Relaxed surfaces of AlAgCl4 (Cmmm)

Miller indices refer to the conventional cell with roughly a = 9.1 Å, b = 8.4 Å, c = 3.5 Å. A slab's termination, or an adsorbate's site, needn't be the most stable one. Unless it was free, the lattice is the bulk crystal's, which may come from another functional.

A (131) slab (6 Ag, 6 Al and 24 Cl atoms), relaxed in r2SCAN with the first 12 atoms held:
36
Lattice="7.1612 0 0 -3.1395 8.9282 0 0 0 26.5231" pbc="T T F"
Cl 1.691 4.409 11.491
Cl 4.934 3.862 11.779
Ag -0.196 2.232 12.189
Al 1.815 6.696 12.189
Cl 1.836 0.602 12.598
Cl 5.079 0.056 12.886
Cl -0.091 6.641 13.637
Cl 3.152 6.094 13.925
Al 3.173 0 14.334
Ag 5.183 4.464 14.334
Cl 0.054 2.834 14.744
Cl 3.297 2.288 15.032
Cl 5.251 1.352 6.556
Cl -1.025 7.826 6.69
Ag 0.66 6.618 7.916
Cl 2.496 4.953 8.183
Al 5.312 2.175 8.458
Cl 5.631 4.339 8.628
Ag -2.436 7.82 8.611
Cl 3.385 2.109 9.524
Cl -0.304 1.241 9.649
Al 3.541 4.462 10.094
Cl 0.593 7.348 10.461
Cl 3.872 6.695 10.715
Cl 1.116 0.001 15.808
Cl 1.255 8.277 16.062
Al 1.447 2.234 16.429
Cl -1.87 5.456 16.874
Cl 1.602 4.588 17
Cl -0.644 2.357 17.895
Ag 4.285 7.805 17.912
Al -0.325 4.522 18.065
Cl 2.491 1.744 18.34
Ag 4.327 0.079 18.607
Cl 2.873 7.798 19.833
Cl -0.263 5.345 19.967

A (331) slab (6 Ag, 6 Al and 24 Cl atoms), relaxed in r2SCAN with the first 12 atoms held:
36
Lattice="6.2066 0 0 0.4899 12.3749 0 0 0 24.012" pbc="T T F"
Cl 1.542 5.353 10.772
Ag 2.858 3.094 11.113
Al 6.207 9.281 11.113
Cl 1.171 11.369 11.069
Cl 5.035 7.193 11.157
Cl 4.175 0.835 11.454
Cl 1.542 8.447 12.558
Al 5.717 0 12.899
Cl 0.682 2.088 12.855
Ag 2.858 6.188 12.899
Cl 5.035 10.287 12.943
Cl 4.175 3.929 13.24
Cl 5.454 2.382 6.393
Cl 2.251 10.725 6.463
Cl 1.279 5.172 7.544
Ag 3.678 9.088 7.53
Cl 4.715 6.835 7.793
Al 0.243 3.288 7.97
Ag 1.518 11.606 8.563
Cl 1.639 1.95 8.932
Al 6.223 6.323 9.349
Cl 1.203 8.277 9.257
Cl 5.062 4.098 9.491
Cl 4.739 10.175 9.709
Cl 1.467 11.481 14.303
Cl 0.654 5.184 14.521
Al 5.7 2.959 14.663
Cl 4.514 1.004 14.755
Cl 4.078 7.331 15.08
Ag 4.689 10.05 15.449
Al 5.474 5.994 16.042
Cl 1.002 2.447 16.219
Ag 2.039 0.194 16.482
Cl 4.438 4.11 16.468
Cl 3.956 10.932 17.549
Cl 6.469 6.9 17.619

A (021) slab (10 Ag, 10 Al and 40 Cl atoms), relaxed in r2SCAN with the first 22 atoms held:
60
Lattice="7.1612 0 0 -2.7149 14.0628 0 0 0 28.022" pbc="T T F"
Cl 0.479 5.516 12.541
Cl -0.879 12.547 12.541
Ag 6.965 0.162 12.649
Cl 1.691 2.447 12.649
Cl 3.721 4.907 12.649
Ag 5.608 7.193 12.649
Cl 0.333 9.479 12.649
Cl 2.364 11.939 12.649
Cl 4.934 1.839 12.756
Cl 3.576 8.87 12.756
Al 1.815 4.413 14.011
Al 0.458 11.444 14.011
Cl -1.303 6.987 15.266
Cl -2.661 14.018 15.266
Ag 5.183 1.633 15.373
Cl -0.091 3.918 15.373
Cl 1.939 6.378 15.373
Ag 3.826 8.664 15.373
Cl -1.449 10.95 15.373
Cl 0.582 13.41 15.373
Cl 3.152 3.31 15.481
Cl 1.794 10.341 15.481
Cl -0.466 11.677 6.596
Cl 0.511 7.028 6.674
Cl 5.312 1.342 6.999
Ag 0.048 9.36 6.98
Cl 4.082 8.63 7.073
Ag -1.728 12.581 8.392
Ag 1.361 5.723 8.472
Al 5.318 1.389 9.067
Al 4.202 8.513 9.147
Cl 2.236 3.788 9.697
Cl 1.129 10.928 9.704
Cl 6.953 0.17 9.874
Cl 5.712 7.202 9.916
Cl 5.502 3.395 9.969
Cl 3.466 0.81 10.067
Cl 2.281 7.893 10.051
Cl 4.402 10.481 10.102
Al 3.531 2.984 11.354
Al 2.173 10.033 11.368
Al 0.099 5.842 16.668
Al -1.258 12.856 16.654
Cl 3.675 12.407 17.92
Cl 1.349 0.932 17.971
Cl 0.164 8.015 17.955
Cl 5.08 1.623 18.106
Cl 5.29 5.431 18.053
Cl 3.839 8.656 18.148
Cl 1.394 5.037 18.325
Cl -0.213 11.96 18.318
Al 6.59 0.313 18.875
Al 5.474 7.437 18.955
Ag 2.269 3.102 19.55
Ag 2.643 10.307 19.631
Cl 6.71 0.195 20.949
Cl 5.479 7.483 21.023
Ag 0.867 13.529 21.042
Cl 3.12 1.798 21.348
Cl 1.381 11.212 21.426

A (001) slab (10 Ag, 10 Al and 40 Cl atoms), relaxed in r2SCAN with the first 30 atoms held:
60
Lattice="8.4239 0 0 0 9.1173 0 0 0 32.2618" pbc="T T F"
Al 0 0 12.559
Cl 2.272 0 12.559
Cl 6.152 0 12.559
Cl 1.94 4.559 12.559
Al 4.212 4.559 12.559
Cl 6.484 4.559 12.559
Ag 4.212 0 14.345
Cl 0 1.595 14.345
Cl 4.212 2.964 14.345
Ag 0 4.559 14.345
Cl 4.212 6.154 14.345
Cl 0 7.522 14.345
Al 0 0 16.131
Cl 2.272 0 16.131
Cl 6.152 0 16.131
Cl 1.94 4.559 16.131
Al 4.212 4.559 16.131
Cl 6.484 4.559 16.131
Ag 4.212 0 17.917
Cl 0 1.595 17.917
Cl 4.212 2.964 17.917
Ag 0 4.559 17.917
Cl 4.212 6.154 17.917
Cl 0 7.522 17.917
Al 0 0 19.703
Cl 2.272 0 19.703
Cl 6.152 0 19.703
Cl 1.94 4.559 19.703
Al 4.212 4.559 19.703
Cl 6.484 4.559 19.703
Cl 4.212 3.06 7.197
Cl 0 2.688 7.596
Ag 4.212 0.827 8.3
Cl 1.841 8.977 8.523
Cl 6.583 8.977 8.523
Cl 2.248 5.3 8.607
Cl 6.176 5.3 8.607
Al 0 1.012 8.842
Al 4.212 4.466 8.916
Ag 0 4.952 10.438
Cl 4.212 2.974 10.644
Cl 0 1.829 10.904
Ag 4.212 8.778 10.853
Cl 4.212 6.198 10.98
Cl 0 7.55 10.96
Cl 0 1.639 21.282
Cl 4.212 2.991 21.302
Ag 0 4.219 21.409
Cl 4.212 6.388 21.358
Cl 0 7.532 21.618
Ag 4.212 0.394 21.824
Al 0 9.025 23.346
Al 4.212 5.571 23.42
Cl 1.964 0.742 23.655
Cl 6.46 0.742 23.655
Cl 2.371 4.418 23.739
Cl 6.053 4.418 23.739
Ag 0 5.385 23.962
Cl 4.212 7.247 24.666
Cl 0 7.619 25.065
